Relaxed structures: Ag3ZnIn8

Films of Ag3ZnIn8 with (111) faces were cut to different thicknesses. Each has the bulk's composition, and bare surfaces. The in-plane lattice was held at the bulk's, and all atoms relaxed.

Ag3ZnIn8 (Pm-3m), relaxed in PBEsol:
{"group": "Pm-3m", "cell": {"a": 6.534}, "sites": [["Ag", "3c", 0, 0.5, 0.5], ["In", "8g", 0.2482, 0.2482, 0.2482], ["Zn", "1a", 0, 0, 0]]}

Ag3ZnIn8 (Pm-3m), relaxed in r2SCAN+D4:
{"group": "Pm-3m", "cell": {"a": 6.546}, "sites": [["Ag", "3c", 0, 0.5, 0.5], ["In", "8g", 0.2478, 0.2478, 0.2478], ["Zn", "1a", 0, 0, 0]]}

The (111) surface of Ag3ZnIn8 (Pm-3m), 3.8 Å film, relaxed in r2SCAN:
12
Lattice="9.3047 0 0 -4.6523 8.0581 0 0 0 14.9264" pbc="T T F"
In 0 0 6.736
In 4.652 0.027 6.745
In 2.349 4.016 6.745
In 6.955 4.016 6.745
Ag 0 2.686 7.463
Zn 4.652 2.686 7.463
Ag -2.326 6.715 7.463
Ag 2.326 6.715 7.463
In 2.349 1.356 8.181
In 6.955 1.356 8.181
In 4.652 5.345 8.181
In 0 5.372 8.191

The (111) surface of Ag3ZnIn8 (Pm-3m), 3.8 Å film, relaxed in PBEsol:
12
Lattice="9.2403 0 0 -4.6201 8.0023 0 0 0 14.9264" pbc="T T F"
In 0 0 6.73
In 4.62 0.024 6.733
In 2.331 3.989 6.733
In 6.91 3.989 6.733
Ag 0 2.667 7.463
Zn 4.62 2.667 7.463
Ag -2.31 6.669 7.463
Ag 2.31 6.669 7.463
In 2.331 1.346 8.193
In 6.91 1.346 8.193
In 0 5.335 8.197
In 4.62 5.311 8.193

The (111) surface of Ag3ZnIn8 (Pm-3m), 3.8 Å film, relaxed in r2SCAN+D4:
12
Lattice="9.2574 0 0 -4.6287 8.0171 0 0 0 14.9264" pbc="T T F"
In 0 0 6.724
In 4.629 0.028 6.731
In 2.338 3.995 6.731
In 6.919 3.995 6.731
Ag 0 2.672 7.463
Zn 4.629 2.672 7.463
Ag -2.314 6.681 7.463
Ag 2.314 6.681 7.463
In 2.338 1.35 8.195
In 6.919 1.35 8.195
In 0 5.345 8.203
In 4.629 5.317 8.195

The (111) surface of Ag3ZnIn8 (Pm-3m), 7.5 Å film, relaxed in r2SCAN:
24
Lattice="9.3047 0 0 -4.6523 8.0581 0 0 0 18.699" pbc="T T F"
In 0 0 6.429
In 4.652 0.02 6.54
In 2.343 4.019 6.54
In 6.962 4.019 6.54
Ag 0 2.681 7.388
Zn 4.652 2.686 7.361
Ag -2.331 6.718 7.388
Ag 2.331 6.718 7.388
In 2.333 1.347 8.433
In 6.971 1.347 8.433
In 4.652 5.364 8.433
In 0 5.372 8.459
In 4.652 2.686 10.24
In 0 2.694 10.266
In -2.319 6.711 10.266
In 2.319 6.711 10.266
Ag 2.322 1.34 11.311
Ag 6.983 1.34 11.311
Zn 0 5.372 11.338
Ag 4.652 5.377 11.311
In -2.309 4.039 12.159
In 2.309 4.039 12.159
In 0 8.039 12.159
In 0 0 12.27

The (111) surface of Ag3ZnIn8 (Pm-3m), 7.5 Å film, relaxed in PBEsol:
24
Lattice="9.2403 0 0 -4.6201 8.0023 0 0 0 18.699" pbc="T T F"
In 0 0 6.465
In 4.62 0.005 6.565
In 2.314 3.999 6.565
In 6.926 3.999 6.565
Zn 4.62 2.667 7.337
Ag 0 2.664 7.402
Ag -2.313 6.671 7.402
Ag 2.313 6.671 7.402
In 2.317 1.337 8.44
In 6.924 1.337 8.44
In 4.62 5.327 8.44
In 0 5.335 8.488
In 4.62 2.667 10.211
In 0 2.675 10.259
In -2.304 6.665 10.259
In 2.304 6.665 10.259
Ag 2.307 1.332 11.296
Ag 6.934 1.332 11.296
Ag 4.62 5.339 11.296
Zn 0 5.335 11.362
In -2.306 4.004 12.134
In 2.306 4.004 12.134
In 0 7.997 12.134
In 0 0 12.234

The (111) surface of Ag3ZnIn8 (Pm-3m), 7.5 Å film, relaxed in r2SCAN+D4:
24
Lattice="9.2574 0 0 -4.6287 8.0171 0 0 0 18.699" pbc="T T F"
In 0 0 6.423
In 4.629 0.022 6.536
In 2.334 3.997 6.536
In 6.924 3.997 6.536
Ag 0 2.666 7.386
Zn 4.629 2.672 7.372
Ag -2.32 6.684 7.386
Ag 2.32 6.684 7.386
In 2.321 1.34 8.442
In 6.936 1.34 8.442
In 4.629 5.336 8.442
In 0 5.345 8.461
In 4.629 2.672 10.238
In 0 2.681 10.257
In -2.307 6.677 10.257
In 2.307 6.677 10.257
Ag 2.309 1.333 11.313
Ag 6.948 1.333 11.313
Zn 0 5.345 11.327
Ag 4.629 5.351 11.313
In -2.295 4.02 12.163
In 2.295 4.02 12.163
In 0 7.995 12.163
In 0 0 12.276

The (111) surface of Ag3ZnIn8 (Pm-3m), 11.3 Å film, relaxed in r2SCAN:
36
Lattice="9.3047 0 0 -4.6523 8.0581 0 0 0 22.4715" pbc="T T F"
In 4.652 0.01 6.47
In 2.335 4.024 6.47
In 6.97 4.024 6.47
In 0 0 6.58
Zn 4.652 2.686 7.341
Ag 0 2.706 7.352
Ag -2.308 6.705 7.352
Ag 2.308 6.705 7.352
In 2.364 1.365 8.336
In 6.94 1.365 8.336
In 4.652 5.328 8.336
In 0 5.372 8.422
In 0 2.698 10.201
In 4.652 2.686 10.208
In -2.315 6.709 10.201
In 2.315 6.709 10.201
Ag 2.326 1.343 11.236
Ag 6.978 1.343 11.236
Zn 0 5.372 11.236
Ag 4.652 5.372 11.236
In 0 0 12.264
In -2.315 4.035 12.271
In 2.315 4.035 12.271
In 0 8.046 12.271
In 0 5.372 14.049
In 2.288 1.321 14.135
In 7.017 1.321 14.135
In 4.652 5.416 14.135
Zn 0 0 15.13
Ag -2.308 4.039 15.119
Ag 2.308 4.039 15.119
Ag 0 8.038 15.119
In 4.652 2.686 15.891
In 0 2.676 16.001
In -2.335 6.72 16.001
In 2.335 6.72 16.001

The (111) surface of Ag3ZnIn8 (Pm-3m), 11.3 Å film, relaxed in PBEsol:
36
Lattice="9.2403 0 0 -4.6201 8.0023 0 0 0 22.4715" pbc="T T F"
In 4.62 0.002 6.519
In 2.312 4 6.519
In 6.929 4 6.519
In 0 0 6.6
Zn 4.62 2.667 7.322
Ag 0 2.683 7.379
Ag -2.296 6.661 7.379
Ag 2.296 6.661 7.379
In 2.342 1.352 8.364
In 6.898 1.352 8.364
In 0 5.335 8.435
In 4.62 5.298 8.364
In 0 2.675 10.217
In 4.62 2.667 10.202
In -2.304 6.665 10.217
In 2.304 6.665 10.217
Ag 2.31 1.334 11.236
Ag 6.93 1.334 11.236
Zn 0 5.335 11.236
Ag 4.62 5.335 11.236
In 0 0 12.27
In -2.304 4.005 12.254
In 2.304 4.005 12.254
In 0 7.995 12.254
In 0 5.335 14.037
In 2.278 1.315 14.108
In 6.962 1.315 14.108
In 4.62 5.372 14.108
Zn 0 0 15.149
Ag -2.296 4.009 15.092
Ag 2.296 4.009 15.092
Ag 0 7.986 15.092
In 4.62 2.667 15.872
In 0 2.666 15.953
In -2.312 6.669 15.953
In 2.312 6.669 15.953

The (111) surface of Ag3ZnIn8 (Pm-3m), 11.3 Å film, relaxed in r2SCAN+D4:
36
Lattice="9.2574 0 0 -4.6287 8.0171 0 0 0 22.4715" pbc="T T F"
In 4.629 0.014 6.472
In 2.326 4.002 6.472
In 6.931 4.002 6.472
In 0 0 6.554
Zn 4.629 2.672 7.342
Ag 0 2.69 7.361
Ag -2.299 6.672 7.361
Ag 2.299 6.672 7.361
In 2.351 1.357 8.351
In 6.906 1.357 8.351
In 0 5.345 8.428
In 4.629 5.302 8.351
In 0 2.682 10.206
In 4.629 2.672 10.202
In -2.306 6.676 10.206
In 2.306 6.676 10.206
Ag 2.314 1.336 11.236
Ag 6.943 1.336 11.236
Zn 0 5.345 11.236
Ag 4.629 5.345 11.236
In 0 0 12.269
In -2.306 4.013 12.266
In 2.306 4.013 12.266
In 0 8.008 12.266
In 0 5.345 14.043
In 2.278 1.315 14.12
In 6.98 1.315 14.12
In 4.629 5.387 14.12
Zn 0 0 15.129
Ag -2.299 4.018 15.111
Ag 2.299 4.018 15.111
Ag 0 7.999 15.111
In 4.629 2.672 15.917
In 0 2.659 16
In -2.326 6.688 16
In 2.326 6.688 16
